Relaxed structures from a DFT study of these cases:
- RuO4 adsorbed on a full inhibitor layer of acetic acid (bound by AcOH → C2H3O2* + ½ H2; 7.6 per nm²), less one molecule per cell, on bare Ru(0001)
- the reaction RuO4 → RuO3* + O* at a full inhibitor layer of acetic acid (bound by AcOH → C2H3O2* + ½ H2; 7.6 per nm²), less one molecule per cell, on bare Ru(0001)
- the reaction RuO4 → RuO3* + O* at a full inhibitor layer of acetic acid (bound by AcOH → C2H3O2* + ½ H2; 7.6 per nm²) on bare Ru(0001)
- RuO4 adsorbed on a full inhibitor layer of acetic acid (bound by AcOH → C2H3O2* + ½ H2; 7.6 per nm²) on bare Ru(0001)
- the reaction [C2H2O2]H* + RuO4 → [C2H2O2]ORuO2(OH)* at a full inhibitor layer of acetic acid (bound by AcOH → C2H3O2* + ½ H2; 7.6 per nm²) on bare Ru(0001)

They can include metastable forms and reference structures, such as a clean host or a free molecule. Learned potentials proposed many of the starting structures, and made any amorphous part.

A slab (C24H36O28Ru101), relaxed in r2SCAN+rVV10 with the first 50 atoms held:
189
Lattice="13.485 0 0 -6.7425 11.6784 0 0 0 27.5" pbc="T T F"
Ru 0 1.557 6
Ru 2.697 1.557 6
Ru 5.394 1.557 6
Ru 8.091 1.557 6
Ru 10.788 1.557 6
Ru -1.349 3.893 6
Ru 1.348 3.893 6
Ru 4.045 3.893 6
Ru 6.742 3.893 6
Ru 9.439 3.893 6
Ru -2.697 6.229 6
Ru 0 6.229 6
Ru 2.697 6.229 6
Ru 5.394 6.229 6
Ru 8.091 6.229 6
Ru -4.046 8.564 6
Ru -1.349 8.564 6
Ru 1.348 8.564 6
Ru 4.045 8.564 6
Ru 6.742 8.564 6
Ru -5.394 10.9 6
Ru -2.697 10.9 6
Ru 0 10.9 6
Ru 2.697 10.9 6
Ru 5.394 10.9 6
Ru 1.348 0.779 8.126
Ru 4.045 0.779 8.126
Ru 6.742 0.779 8.126
Ru 9.439 0.779 8.126
Ru 12.136 0.779 8.126
Ru 0 3.114 8.126
Ru 2.697 3.114 8.126
Ru 5.394 3.114 8.126
Ru 8.091 3.114 8.126
Ru 10.788 3.114 8.126
Ru -1.349 5.45 8.126
Ru 1.348 5.45 8.126
Ru 4.045 5.45 8.126
Ru 6.742 5.45 8.126
Ru 9.439 5.45 8.126
Ru -2.697 7.786 8.126
Ru 0 7.786 8.126
Ru 2.697 7.786 8.126
Ru 5.394 7.786 8.126
Ru 8.091 7.786 8.126
Ru -4.046 10.121 8.126
Ru -1.349 10.121 8.126
Ru 1.348 10.121 8.126
Ru 4.045 10.121 8.126
Ru 6.742 10.121 8.126
Ru 0.004 1.562 10.242
Ru 8.093 1.552 10.246
Ru 4.049 3.891 10.248
Ru 2.688 6.223 10.241
Ru 4.047 8.568 10.244
Ru 5.395 10.906 10.244
Ru 2.702 1.555 10.251
Ru 5.4 1.557 10.253
Ru 10.79 1.562 10.256
Ru -1.348 3.894 10.256
Ru 1.35 3.896 10.251
Ru 6.745 3.899 10.255
Ru 9.444 3.894 10.264
Ru -2.708 6.229 10.261
Ru -0.006 6.231 10.253
Ru 5.389 6.223 10.251
Ru 8.092 6.225 10.27
Ru -4.046 8.555 10.264
Ru -1.353 8.563 10.258
Ru 1.349 8.566 10.252
Ru 6.752 8.561 10.254
Ru -5.398 10.896 10.251
Ru -2.697 10.898 10.255
Ru -0.003 10.896 10.254
Ru 2.698 10.902 10.261
Ru 5.394 7.78 12.238
Ru 1.357 0.752 12.279
Ru 4.076 0.795 12.292
Ru 6.776 0.751 12.286
Ru 9.49 0.793 12.31
Ru 12.143 0.778 12.276
Ru 0.036 3.112 12.291
Ru 2.677 3.121 12.289
Ru 5.393 3.092 12.293
Ru 8.094 3.112 12.272
Ru 10.822 3.138 12.306
Ru -1.374 5.443 12.291
Ru 4.037 5.446 12.276
Ru 9.389 5.433 12.336
Ru 1.333 5.479 12.29
Ru 6.682 5.471 12.314
Ru -2.696 7.799 12.309
Ru 0.023 7.772 12.292
Ru 2.731 7.8 12.277
Ru 8.088 7.791 12.318
Ru -4.061 10.15 12.298
Ru -1.367 10.098 12.295
Ru 1.335 10.137 12.3
Ru 4.05 10.095 12.289
Ru 6.731 10.089 12.28
O 1.413 0.584 14.324
O 6.947 0.597 14.327
O 12.043 0.734 14.305
O 4.226 0.945 14.349
O 0.254 3.091 14.344
O 8.112 3.201 14.284
O -1.48 5.325 14.342
O 4.114 5.473 14.325
O 1.28 5.675 14.344
O 0.176 7.622 14.347
O 2.938 7.923 14.346
O 6.649 9.776 14.33
O -1.452 9.905 14.333
O 9.801 0.829 14.389
O 5.328 2.896 14.354
O 2.494 3.143 14.35
O 11.004 3.323 14.381
O 9.08 5.221 14.421
O 6.348 5.591 14.416
O 7.922 7.931 14.437
O -2.601 7.977 14.357
O 4.005 9.885 14.373
O 1.273 10.311 14.378
O -4.15 10.364 14.37
C 10.945 0.78 14.924
C 4.829 1.89 14.929
C 1.372 3.096 14.926
C 8.532 4.2 14.933
C -1.981 4.338 14.946
C 0.755 6.663 14.926
C 7.158 8.799 14.943
C -1.982 8.92 14.926
C 3.42 8.926 14.942
C -4.73 11.334 14.933
C 0.781 11.332 14.933
C 5.206 5.489 14.951
H 8.859 7.274 15.914
C 11.07 0.786 16.418
C 4.965 1.805 16.42
C 1.361 3.08 16.424
C 8.342 4.064 16.413
C -1.985 4.41 16.442
C 5.094 5.388 16.446
C 0.81 6.681 16.423
H 6.248 7.582 16.4
C 6.627 8.608 16.364
C -1.852 8.894 16.412
C 3.302 8.931 16.438
H 5.786 9.297 16.44
C -4.749 11.394 16.427
C 0.856 11.459 16.424
H 7.273 3.97 16.594
H 4.853 0.775 16.749
H 7.779 0.823 16.68
H 11.651 1.663 16.704
H 5.935 2.194 16.722
H 8.8 3.125 16.727
H 4.862 4.351 16.686
H -2.369 5.385 16.742
H 2.249 8.857 16.695
H -0.842 9.193 16.682
H 4.903 11.59 16.724
H 2.663 0.51 16.751
H 0.482 2.554 16.791
H 2.258 2.61 16.812
H 1.34 4.111 16.779
H -0.963 4.298 16.8
H 0.036 6.022 16.812
H 4.253 5.989 16.791
H 1.782 6.324 16.76
O 9.242 6.941 16.755
H 0.615 7.676 16.807
H -2.09 7.911 16.805
H 1.636 10.83 16.836
H -5.756 11.641 16.765
H 10.104 0.802 16.915
H 4.194 2.409 16.898
H 10.893 3.625 16.878
H 3.801 8.059 16.858
H -2.54 9.616 16.852
H 3.722 9.834 16.87
H -4.438 10.457 16.873
H -0.1 11.165 16.857
H 8.741 4.906 16.965
H 6.008 5.668 16.965
O 7.423 8.892 17.487
Ru 8.62 7.698 18.354
O -3.596 8.635 18.98
O 7.693 6.563 19.2

A slab (C22H33O26Ru101), relaxed in r2SCAN+rVV10 with the first 50 atoms held:
182
Lattice="13.485 0 0 -6.7425 11.6784 0 0 0 25" pbc="T T F"
Ru 0 1.557 6
Ru 2.697 1.557 6
Ru 5.394 1.557 6
Ru 8.091 1.557 6
Ru 10.788 1.557 6
Ru -1.349 3.893 6
Ru 1.348 3.893 6
Ru 4.045 3.893 6
Ru 6.742 3.893 6
Ru 9.439 3.893 6
Ru -2.697 6.229 6
Ru 0 6.229 6
Ru 2.697 6.229 6
Ru 5.394 6.229 6
Ru 8.091 6.229 6
Ru -4.046 8.564 6
Ru -1.349 8.564 6
Ru 1.348 8.564 6
Ru 4.045 8.564 6
Ru 6.742 8.564 6
Ru -5.394 10.9 6
Ru -2.697 10.9 6
Ru 0 10.9 6
Ru 2.697 10.9 6
Ru 5.394 10.9 6
Ru 1.348 0.779 8.126
Ru 4.045 0.779 8.126
Ru 6.742 0.779 8.126
Ru 9.439 0.779 8.126
Ru 12.136 0.779 8.126
Ru 0 3.114 8.126
Ru 2.697 3.114 8.126
Ru 5.394 3.114 8.126
Ru 8.091 3.114 8.126
Ru 10.788 3.114 8.126
Ru -1.349 5.45 8.126
Ru 1.348 5.45 8.126
Ru 4.045 5.45 8.126
Ru 6.742 5.45 8.126
Ru 9.439 5.45 8.126
Ru -2.697 7.786 8.126
Ru 0 7.786 8.126
Ru 2.697 7.786 8.126
Ru 5.394 7.786 8.126
Ru 8.091 7.786 8.126
Ru -4.046 10.121 8.126
Ru -1.349 10.121 8.126
Ru 1.348 10.121 8.126
Ru 4.045 10.121 8.126
Ru 6.742 10.121 8.126
Ru 0.002 1.556 10.249
Ru 2.702 1.557 10.25
Ru 8.089 1.554 10.248
Ru 4.048 3.89 10.242
Ru -0.002 6.229 10.249
Ru 2.695 6.227 10.246
Ru 5.395 6.232 10.249
Ru -4.047 8.561 10.248
Ru 1.347 8.566 10.245
Ru 4.053 8.568 10.247
Ru -5.398 10.892 10.248
Ru 5.396 10.9 10.249
Ru 5.398 1.553 10.25
Ru 10.791 1.563 10.256
Ru -1.348 3.892 10.254
Ru 1.35 3.897 10.25
Ru 6.747 3.892 10.252
Ru 9.444 3.886 10.261
Ru -2.708 6.23 10.252
Ru 8.086 6.226 10.254
Ru -1.348 8.564 10.251
Ru 6.74 8.565 10.26
Ru -2.699 10.898 10.255
Ru -0.006 10.898 10.253
Ru 2.694 10.902 10.254
Ru 1.366 0.76 12.283
Ru 4.071 0.789 12.294
Ru 6.77 0.753 12.287
Ru 9.479 0.793 12.296
Ru 12.13 0.788 12.292
Ru 0.039 3.113 12.29
Ru 2.68 3.127 12.283
Ru 5.393 3.081 12.281
Ru 8.101 3.112 12.291
Ru 10.824 3.138 12.304
Ru -1.369 5.444 12.28
Ru 4.042 5.437 12.278
Ru 6.693 5.434 12.304
Ru 9.403 5.423 12.308
Ru 1.337 5.48 12.295
Ru -2.681 7.795 12.291
Ru 0.02 7.771 12.282
Ru 2.712 7.809 12.28
Ru 5.41 7.786 12.329
Ru 8.106 7.776 12.335
Ru -4.062 10.145 12.294
Ru -1.374 10.094 12.299
Ru 1.326 10.138 12.291
Ru 4.025 10.111 12.289
Ru 6.711 10.116 12.346
O 8.242 7.698 14.24
O 1.47 0.616 14.331
O 6.92 0.592 14.334
O 11.976 0.784 14.338
O 5.328 2.874 14.327
O 0.27 3.091 14.347
O 2.508 3.155 14.34
O 8.153 3.238 14.333
O -1.45 5.324 14.329
O 4.145 5.4 14.312
O 0.136 7.626 14.326
O 5.413 7.759 14.261
O -2.596 7.947 14.333
O 2.814 7.995 14.331
O 6.643 10.162 14.272
O 9.731 0.846 14.351
O 4.212 0.932 14.368
O 11.029 3.326 14.385
O 9.162 5.244 14.369
O 6.39 5.378 14.379
O 1.284 5.701 14.361
O -1.502 9.905 14.354
O 3.919 9.942 14.351
O -4.186 10.337 14.363
O 1.221 10.291 14.359
C 10.86 0.812 14.921
C 4.798 1.899 14.924
C 1.391 3.084 14.922
C -1.909 4.321 14.935
C 8.576 4.271 14.922
C 5.246 5.405 14.925
C 0.756 6.701 14.918
C -2.091 8.939 14.921
C 3.43 8.926 14.919
C -4.777 11.301 14.93
C 0.702 11.289 14.927
Ru 6.862 8.53 15.066
C 10.862 0.794 16.42
C 4.892 1.922 16.421
C 1.403 3.013 16.419
C 8.402 4.306 16.411
C -1.791 4.358 16.429
C 5.176 5.466 16.422
C 0.84 6.815 16.412
C 3.589 8.82 16.408
C -2.181 8.966 16.417
C -4.908 11.27 16.423
C 0.672 11.324 16.424
H 5.934 2.079 16.699
H 7.502 3.757 16.674
H -0.746 4.507 16.685
H 4.135 5.469 16.739
H 3.591 7.774 16.704
H 1 7.858 16.677
H 4.517 9.291 16.727
H -0.364 11.23 16.749
H -5.879 11.674 16.703
H 7.8 0.604 16.772
H 11.853 1.024 16.803
H 10.124 1.502 16.797
H 2.233 2.399 16.753
H 0.466 2.604 16.789
H 4.313 2.762 16.802
H 1.545 4.02 16.817
H -2.357 5.212 16.806
H 8.348 5.333 16.767
H 1.65 6.204 16.802
H 5.682 6.367 16.778
H -2.972 8.3 16.756
O 6.898 8.489 16.77
H -1.226 8.643 16.833
H -2.372 9.983 16.754
H -4.806 10.257 16.802
H 3.832 11.475 16.755
H 2.611 0.218 16.865
H 4.533 0.993 16.856
H 11.342 3.438 16.885
H 9.245 3.805 16.886
H 5.686 4.61 16.856
H -0.106 6.497 16.851
H 2.758 9.318 16.906
H 1.251 10.511 16.85

A slab (C22H33O26Ru101, net moment 0.6 μB), relaxed in r2SCAN+rVV10 with the first 50 atoms held:
182
Lattice="13.485 0 0 -6.7425 11.6784 0 0 0 25" pbc="T T F"
Ru 0 1.557 6
Ru 2.697 1.557 6
Ru 5.394 1.557 6
Ru 8.091 1.557 6
Ru 10.788 1.557 6
Ru -1.349 3.893 6
Ru 1.348 3.893 6
Ru 4.045 3.893 6
Ru 6.742 3.893 6
Ru 9.439 3.893 6
Ru -2.697 6.229 6
Ru 0 6.229 6
Ru 2.697 6.229 6
Ru 5.394 6.229 6
Ru 8.091 6.229 6
Ru -4.046 8.564 6
Ru -1.349 8.564 6
Ru 1.348 8.564 6
Ru 4.045 8.564 6
Ru 6.742 8.564 6
Ru -5.394 10.9 6
Ru -2.697 10.9 6
Ru 0 10.9 6
Ru 2.697 10.9 6
Ru 5.394 10.9 6
Ru 1.348 0.779 8.126
Ru 4.045 0.779 8.126
Ru 6.742 0.779 8.126
Ru 9.439 0.779 8.126
Ru 12.136 0.779 8.126
Ru 0 3.114 8.126
Ru 2.697 3.114 8.126
Ru 5.394 3.114 8.126
Ru 8.091 3.114 8.126
Ru 10.788 3.114 8.126
Ru -1.349 5.45 8.126
Ru 1.348 5.45 8.126
Ru 4.045 5.45 8.126
Ru 6.742 5.45 8.126
Ru 9.439 5.45 8.126
Ru -2.697 7.786 8.126
Ru 0 7.786 8.126
Ru 2.697 7.786 8.126
Ru 5.394 7.786 8.126
Ru 8.091 7.786 8.126
Ru -4.046 10.121 8.126
Ru -1.349 10.121 8.126
Ru 1.348 10.121 8.126
Ru 4.045 10.121 8.126
Ru 6.742 10.121 8.126
Ru 0.003 1.558 10.248
Ru 8.09 1.554 10.248
Ru 4.048 3.89 10.243
Ru -2.707 6.229 10.25
Ru -0.002 6.23 10.249
Ru 2.694 6.226 10.246
Ru 1.348 8.566 10.245
Ru 4.052 8.567 10.248
Ru -5.398 10.895 10.249
Ru 2.703 1.557 10.251
Ru 5.397 1.553 10.251
Ru 10.791 1.562 10.256
Ru -1.348 3.892 10.254
Ru 1.351 3.897 10.251
Ru 6.747 3.891 10.252
Ru 9.443 3.886 10.262
Ru 5.394 6.231 10.25
Ru 8.087 6.226 10.256
Ru -4.046 8.561 10.25
Ru -1.348 8.565 10.252
Ru 6.74 8.565 10.254
Ru -2.698 10.897 10.255
Ru -0.006 10.898 10.253
Ru 2.694 10.902 10.254
Ru 5.396 10.901 10.251
Ru 1.367 0.76 12.283
Ru 4.071 0.788 12.296
Ru 6.77 0.753 12.288
Ru 9.479 0.793 12.297
Ru 12.13 0.788 12.291
Ru 0.039 3.113 12.291
Ru 2.68 3.128 12.284
Ru 5.393 3.08 12.282
Ru 8.1 3.111 12.291
Ru 10.824 3.138 12.305
Ru -1.368 5.443 12.28
Ru 4.043 5.438 12.279
Ru 6.692 5.434 12.304
Ru 9.403 5.422 12.309
Ru 1.337 5.481 12.295
Ru -2.68 7.795 12.291
Ru 0.021 7.772 12.283
Ru 2.713 7.809 12.28
Ru 5.409 7.785 12.322
Ru 8.114 7.769 12.318
Ru -4.065 10.144 12.295
Ru -1.374 10.094 12.3
Ru 1.325 10.138 12.291
Ru 4.024 10.111 12.288
Ru 6.714 10.124 12.333
O 1.473 0.618 14.332
O 6.919 0.591 14.335
O 11.974 0.789 14.337
O 5.327 2.874 14.327
O 0.271 3.092 14.347
O 2.508 3.157 14.341
O 8.151 3.232 14.332
O -1.448 5.325 14.328
O 4.147 5.405 14.313
O 0.14 7.627 14.327
O 8.268 7.664 14.252
O 5.413 7.766 14.269
O -2.589 7.942 14.332
O 2.818 7.993 14.332
O 3.913 9.946 14.347
O 6.617 10.186 14.278
O 9.73 0.848 14.351
O 4.212 0.931 14.37
O 11.032 3.326 14.386
O 9.167 5.234 14.369
O 6.391 5.379 14.377
O 1.286 5.701 14.36
O -1.505 9.906 14.357
O -4.199 10.33 14.369
O 1.219 10.29 14.359
C 10.86 0.816 14.921
C 4.798 1.899 14.925
C 1.392 3.087 14.922
C -1.907 4.322 14.935
C 8.577 4.263 14.922
C 5.249 5.409 14.925
C 0.761 6.702 14.918
C -2.088 8.936 14.922
C 3.431 8.927 14.919
C -4.782 11.302 14.933
C 0.7 11.286 14.927
Ru 6.893 8.541 15.008
C 10.863 0.797 16.42
C 4.893 1.924 16.422
C 1.403 3.018 16.42
C 8.404 4.298 16.411
C -1.79 4.363 16.429
C 5.182 5.473 16.422
C 0.851 6.818 16.411
C 3.593 8.825 16.407
C -2.178 8.958 16.418
C -4.913 11.275 16.427
C 0.67 11.321 16.425
H 0.859 0.004 16.705
H 5.934 2.088 16.698
H 7.506 3.746 16.675
H -0.747 4.523 16.686
H 4.141 5.469 16.741
H 3.586 7.781 16.707
H 1.01 7.862 16.675
O 6.888 8.49 16.722
H 4.527 9.288 16.719
H 7.817 0.593 16.772
H 11.855 1.031 16.801
H 10.123 1.503 16.798
H 2.233 2.405 16.756
H 0.466 2.609 16.79
H 4.309 2.761 16.802
H 1.543 4.026 16.816
H -2.364 5.212 16.803
H 8.348 5.326 16.766
H 1.665 6.209 16.798
H 5.681 6.38 16.772
H -2.964 8.285 16.754
H -1.221 8.637 16.832
H -2.375 9.973 16.76
H -4.815 10.263 16.81
H 1.233 10.496 16.85
H -0.367 11.248 16.751
H 3.838 11.478 16.756
H 2.607 0.223 16.866
H 4.54 0.993 16.858
H 11.351 3.44 16.886
H 9.249 3.8 16.885
H 5.7 4.623 16.857
H -0.092 6.498 16.855
H 2.769 9.334 16.906

A slab (C22H33O26Ru101), relaxed in r2SCAN+rVV10 with the first 50 atoms held:
182
Lattice="13.485 0 0 -6.7425 11.6784 0 0 0 25" pbc="T T F"
Ru 0 1.557 6
Ru 2.697 1.557 6
Ru 5.394 1.557 6
Ru 8.091 1.557 6
Ru 10.788 1.557 6
Ru -1.349 3.893 6
Ru 1.348 3.893 6
Ru 4.045 3.893 6
Ru 6.742 3.893 6
Ru 9.439 3.893 6
Ru -2.697 6.229 6
Ru 0 6.229 6
Ru 2.697 6.229 6
Ru 5.394 6.229 6
Ru 8.091 6.229 6
Ru -4.046 8.564 6
Ru -1.349 8.564 6
Ru 1.348 8.564 6
Ru 4.045 8.564 6
Ru 6.742 8.564 6
Ru -5.394 10.9 6
Ru -2.697 10.9 6
Ru 0 10.9 6
Ru 2.697 10.9 6
Ru 5.394 10.9 6
Ru 1.348 0.779 8.126
Ru 4.045 0.779 8.126
Ru 6.742 0.779 8.126
Ru 9.439 0.779 8.126
Ru 12.136 0.779 8.126
Ru 0 3.114 8.126
Ru 2.697 3.114 8.126
Ru 5.394 3.114 8.126
Ru 8.091 3.114 8.126
Ru 10.788 3.114 8.126
Ru -1.349 5.45 8.126
Ru 1.348 5.45 8.126
Ru 4.045 5.45 8.126
Ru 6.742 5.45 8.126
Ru 9.439 5.45 8.126
Ru -2.697 7.786 8.126
Ru 0 7.786 8.126
Ru 2.697 7.786 8.126
Ru 5.394 7.786 8.126
Ru 8.091 7.786 8.126
Ru -4.046 10.121 8.126
Ru -1.349 10.121 8.126
Ru 1.348 10.121 8.126
Ru 4.045 10.121 8.126
Ru 6.742 10.121 8.126
Ru 0.005 1.558 10.248
Ru 1.354 3.897 10.248
Ru 4.05 3.89 10.243
Ru 6.747 3.889 10.249
Ru 0 6.229 10.244
Ru 2.694 6.227 10.241
Ru 5.387 6.232 10.247
Ru 8.09 6.216 10.246
Ru -4.037 8.554 10.242
Ru 1.343 8.567 10.244
Ru 4.052 8.568 10.243
Ru 6.743 8.564 10.247
Ru 2.692 10.904 10.248
Ru 5.393 10.91 10.238
Ru 5.395 1.548 10.256
Ru 2.702 1.551 10.252
Ru 8.087 1.555 10.251
Ru 10.791 1.565 10.256
Ru -1.348 3.894 10.253
Ru 9.443 3.881 10.255
Ru -2.701 6.237 10.265
Ru -1.357 8.559 10.276
Ru -5.395 10.891 10.275
Ru -2.701 10.893 10.275
Ru -0.003 10.902 10.252
Ru 1.353 0.769 12.298
Ru 4.074 0.792 12.31
Ru 6.772 0.756 12.299
Ru 9.477 0.797 12.296
Ru 12.13 0.791 12.286
Ru 0.039 3.121 12.287
Ru 2.683 3.13 12.284
Ru 5.395 3.083 12.281
Ru 8.102 3.118 12.296
Ru 10.824 3.144 12.306
Ru -1.36 5.438 12.282
Ru 4.038 5.436 12.28
Ru 6.694 5.441 12.303
Ru 9.398 5.409 12.299
Ru 1.351 5.479 12.289
Ru 7.981 7.696 12.305
Ru 0.035 7.77 12.289
Ru 2.715 7.818 12.278
Ru 5.374 7.776 12.312
Ru -1.336 10.107 12.316
Ru 1.336 10.143 12.285
Ru 4.032 10.117 12.277
Ru 6.69 10.16 12.329
Ru -2.588 7.727 12.393
Ru -4.05 10.233 12.375
O -4.113 8.513 13.3
O 11.982 0.797 14.326
O 5.353 2.901 14.328
O 0.266 3.136 14.338
O 2.505 3.172 14.338
O 8.17 3.279 14.337
O -1.399 5.303 14.321
O 4.142 5.392 14.324
O 0.273 7.656 14.323
O 5.352 7.758 14.277
O 2.851 8.022 14.333
O 3.951 9.974 14.325
O 6.691 10.127 14.286
O 1.245 10.295 14.342
O 6.923 0.584 14.358
O 1.353 0.719 14.365
O 9.737 0.863 14.358
O 4.216 0.975 14.375
O 11.013 3.342 14.394
O 9.147 5.303 14.357
O 6.385 5.383 14.373
O 1.333 5.688 14.354
O -1.48 9.911 14.378
O -2.235 7.796 14.487
O -4.135 10.565 14.469
Ru 7.012 8.378 14.62
C 10.871 0.843 14.916
C 4.804 1.939 14.929
C 1.386 3.123 14.916
C -1.905 4.33 14.937
C 8.575 4.322 14.92
C 5.246 5.42 14.927
C 0.849 6.708 14.915
C 3.478 8.955 14.905
C 0.699 11.266 14.93
C -1.939 8.904 14.998
C -4.847 11.452 14.997
O 7.971 7.753 15.866
C 10.907 0.868 16.415
C 4.87 1.973 16.427
C 1.395 3.072 16.415
C -1.826 4.411 16.432
C 8.398 4.366 16.407
C 5.2 5.534 16.422
C 0.935 6.814 16.408
C 3.657 8.89 16.394
C 0.681 11.234 16.428
C -2.151 9.031 16.479
C -5.077 11.359 16.479
H 4.653 9.257 16.646
H 0.715 0.145 16.731
H 5.904 2.141 16.728
H 7.455 3.887 16.656
H -0.786 4.555 16.713
H 4.173 5.68 16.747
H 5.831 6.367 16.739
H 1.049 7.86 16.686
H 3.536 7.871 16.748
H -3.132 8.618 16.717
H 8.243 0.173 16.801
H 11.87 1.244 16.754
H 10.095 1.484 16.8
H 2.203 2.434 16.756
H 0.446 2.699 16.79
H 4.273 2.81 16.789
H 1.57 4.079 16.799
H -2.39 5.287 16.758
H 8.423 5.394 16.761
H 1.773 6.232 16.787
H 0.007 6.445 16.846
H -2.088 10.072 16.788
H 0.803 10.214 16.783
H -5.071 10.311 16.776
H 4.039 11.529 16.786
H -0.253 11.643 16.801
H 4.501 1.044 16.855
H 11.278 3.515 16.91
H 9.192 3.789 16.879
H 5.596 4.63 16.878
H 2.919 9.53 16.88
H 2.468 0.192 17.014
H -1.394 8.446 17.005
